Relaxed structures: Fm-3m CoSi2(111) on Im-3m Ta(110)

5 cells of CoSi2(111) on 8 of Ta(110), with [1-21] along [001]; the film is strained by +1.3% and −0.7% in the plane and +0.0% along its normal. The learned potential PET-MAD placed the film on the substrate, for up to three pairs of terminations. DFT then relaxed up to 6 Å on each side of the interface, with the rest of the substrate held and the rest of the film rigid, and the same atoms of each slab alone.

The interface (20 Co, 40 Si and 40 Ta atoms), relaxed in r2SCAN+rVV10:
100
Lattice="-3.8036 -5.3791 0 5.7054 -8.0687 0 0 0 35.84" pbc="T T F"
Ta 0.952 -10.761 7.094
Ta 0.001 -8.071 7.094
Ta 2.853 -8.071 7.094
Ta -0.95 -5.382 7.094
Ta 1.902 -5.382 7.094
Ta -1.901 -2.692 7.094
Ta 0.952 -2.692 7.094
Ta 0.001 -0.003 7.094
Ta 1.902 -9.414 9.3
Ta -1.901 -6.725 9.3
Ta 0.951 -6.725 9.3
Ta 3.804 -6.725 9.3
Ta -2.852 -4.035 9.3
Ta 0 -4.035 9.3
Ta 2.853 -4.035 9.3
Ta -0.951 -1.346 9.3
Ta 0.951 -10.758 11.664
Ta 0 -8.069 11.664
Ta 2.853 -8.069 11.664
Ta -0.951 -5.379 11.664
Ta 1.902 -5.379 11.664
Ta -1.902 -2.69 11.664
Ta 0.951 -2.69 11.664
Ta 0 0 11.664
Ta -0.943 -9.411 13.958
Ta 1.913 -9.402 13.964
Ta -1.919 -6.736 13.953
Ta 0.954 -6.718 13.956
Ta 3.798 -6.745 13.954
Ta -2.852 -4.038 13.968
Ta 0.007 -4.023 13.965
Ta -0.953 -1.348 14.001
Ta 0.887 -10.726 16.182
Ta -0.898 -5.431 16.182
Ta 0.032 -8.055 16.308
Ta 2.915 -8.122 16.336
Ta -3.754 -5.315 16.333
Ta 1.909 -5.343 16.308
Ta 0.886 -2.65 16.333
Ta -1.972 -2.793 16.39
Si 1.785 -6.999 18.333
Si 2.321 -3.344 18.334
Si -0.865 -1.227 18.289
Si 1.763 -10.812 18.467
Si -1.269 -4.634 18.465
Co 4.06 -7.143 18.761
Co -2.379 -6.625 18.755
Co 0.662 -8.866 18.884
Co 0.932 -5.025 18.879
Co -1.975 -2.798 19.323
Si -0.277 -6.831 19.736
Si 3.165 -5.229 19.736
Si 2.798 -8.874 19.802
Si -3.322 -4.703 19.796
Si 0.216 -3.015 19.798
Si 4.048 -7.175 21.246
Si -2.408 -6.644 21.245
Si 0.627 -8.805 21.256
Si 0.996 -5.034 21.252
Si 3.664 -10.95 21.5
Co 2.384 -12.762 22.047
Co -0.261 -6.825 22
Co 3.158 -5.208 22
Co 2.779 -8.928 22.059
Co 0.163 -3.045 22.052
Si 1.501 -10.74 22.809
Si -1.492 -8.601 22.806
Si 1.889 -6.959 22.803
Si -1.123 -4.85 22.807
Si -0.757 -1.07 22.824
Si 2.404 -12.718 24.341
Si 2.784 -8.953 24.341
Si -0.258 -6.801 24.341
Si 3.165 -5.187 24.341
Si 0.122 -3.036 24.341
Co 1.524 -10.732 25.103
Co 4.947 -9.118 25.103
Co -1.519 -8.58 25.103
Co 1.904 -6.967 25.103
Co -1.139 -4.815 25.103
Si 3.69 -10.899 25.872
Si 0.647 -8.747 25.872
Si 4.07 -7.133 25.872
Si -2.396 -6.596 25.872
Si 1.027 -4.982 25.872
Si 1.522 -10.735 27.401
Si 4.946 -9.121 27.401
Si -1.52 -8.584 27.401
Si 1.903 -6.97 27.401
Si -1.14 -4.818 27.401
Co 3.684 -10.906 28.17
Co 0.641 -8.755 28.17
Co 4.064 -7.141 28.17
Co -2.402 -6.603 28.17
Co 1.021 -4.989 28.17
Si 2.422 -12.686 28.785
Si 2.802 -8.921 28.785
Si -0.241 -6.769 28.785
Si 3.183 -5.155 28.785
Si 0.14 -3.004 28.785

The strained slab of Fm-3m CoSi2(111) alone (20 Co and 40 Si atoms), relaxed in r2SCAN+rVV10:
60
Lattice="-3.8036 -5.3791 0 5.7054 -8.0687 0 0 0 24" pbc="T T F"
Si 1.506 -10.786 6.783
Si 1.886 -7.021 6.783
Si -1.157 -4.869 6.783
Si 2.267 -3.255 6.783
Si -0.776 -1.104 6.784
Co 0.63 -8.801 7.428
Co 4.053 -7.188 7.428
Co -2.413 -6.65 7.428
Co 1.01 -5.036 7.428
Co -2.033 -2.884 7.428
Si 2.792 -8.973 8.177
Si -0.25 -6.821 8.177
Si 3.173 -5.207 8.177
Si -3.293 -4.669 8.177
Si 0.13 -3.056 8.177
Si 0.625 -8.8 9.709
Si 4.048 -7.186 9.709
Si -2.418 -6.649 9.709
Si 1.006 -5.035 9.709
Si -2.037 -2.883 9.71
Co 2.786 -8.974 10.475
Co -0.257 -6.822 10.476
Co 3.166 -5.208 10.476
Co -3.3 -4.67 10.475
Co 0.123 -3.057 10.476
Si 1.526 -10.756 11.216
Si -1.517 -8.605 11.216
Si 1.906 -6.991 11.216
Si -1.137 -4.839 11.216
Si -0.756 -1.074 11.216
Si 2.789 -8.966 12.764
Si -0.254 -6.814 12.764
Si 3.17 -5.201 12.764
Si -3.297 -4.663 12.764
Si 0.127 -3.049 12.764
Co 1.528 -10.745 13.526
Co 4.952 -9.132 13.526
Co -1.514 -8.594 13.526
Co 1.909 -6.98 13.526
Co -1.134 -4.828 13.526
Si 0.652 -8.761 14.295
Si 4.075 -7.147 14.295
Si -2.391 -6.609 14.295
Si 1.032 -4.995 14.295
Si -2.011 -2.844 14.295
Si 1.527 -10.749 15.824
Si -1.516 -8.597 15.824
Si 1.908 -6.983 15.824
Si -1.135 -4.832 15.824
Si -0.755 -1.066 15.824
Co 0.646 -8.768 16.593
Co 4.069 -7.155 16.593
Co -2.397 -6.617 16.593
Co 1.026 -5.003 16.593
Co -2.017 -2.851 16.593
Si 2.427 -12.7 17.209
Si 2.807 -8.934 17.209
Si -0.236 -6.783 17.209
Si 3.187 -5.169 17.209
Si 0.144 -3.017 17.209
